Relaxed crystal structures

MgAuIn (P-62m), relaxed in r2SCAN:
{"group": "P-62m", "cell": {"a": 7.723, "c": 3.521}, "sites": [["Mg", "3f", 0.3838, 0, 0], ["In", "3g", 0.7164, 0, 0.5], ["Au", "1a", 0, 0, 0], ["Au", "2d", "1/3", "2/3", 0.5]]}

MgPdAu (Pnma), relaxed in r2SCAN:
{"group": "Pnma", "cell": {"a": 5.587, "b": 4.143, "c": 8.411}, "sites": [["Au", "4c", 0.0945, 0.25, 0.7388], ["Pd", "4c", 0.1446, 0.25, 0.0787], ["Mg", "4c", 0.6605, 0.25, 0.0934]]}

MgAgAu (P-3m1), relaxed in r2SCAN:
{"group": "P-3m1", "cell": {"a": 4.635, "c": 5.666}, "sites": [["Ag", "1a", 0, 0, 0], ["Ag", "1b", 0, 0, 0.5], ["Au", "2d", "1/3", "2/3", 0.2224], ["Mg", "2d", "1/3", "2/3", 0.7176]]}

MgPdAg (P-3m1), relaxed in r2SCAN:
{"group": "P-3m1", "cell": {"a": 4.54, "c": 5.507}, "sites": [["Ag", "1a", 0, 0, 0], ["Ag", "1b", 0, 0, 0.5], ["Pd", "2d", "1/3", "2/3", 0.2024], ["Mg", "2d", "1/3", "2/3", 0.7046]]}

MgPdCd (P-3m1), relaxed in r2SCAN:
{"group": "P-3m1", "cell": {"a": 4.62, "c": 5.653}, "sites": [["Cd", "1a", 0, 0, 0], ["Cd", "1b", 0, 0, 0.5], ["Pd", "2d", "1/3", "2/3", 0.2199], ["Mg", "2d", "1/3", "2/3", 0.7219]]}

MgAgAu (P3m1), relaxed in r2SCAN:
{"group": "P3m1", "cell": {"a": 4.608, "c": 5.7}, "sites": [["Mg", "1a", 0, 0, 0.012], ["Au", "1b", "1/3", "2/3", 0.1776], ["Mg", "1c", "2/3", "1/3", 0.3672], ["Au", "1a", 0, 0, 0.5099], ["Ag", "1b", "1/3", "2/3", 0.6831], ["Ag", "1c", "2/3", "1/3", 0.8652]]}

MgPdHg (P-3m1), relaxed in r2SCAN:
{"group": "P-3m1", "cell": {"a": 4.608, "c": 5.732}, "sites": [["Hg", "1a", 0, 0, 0], ["Hg", "1b", 0, 0, 0.5], ["Pd", "2d", "1/3", "2/3", 0.204], ["Mg", "2d", "1/3", "2/3", 0.7086]]}
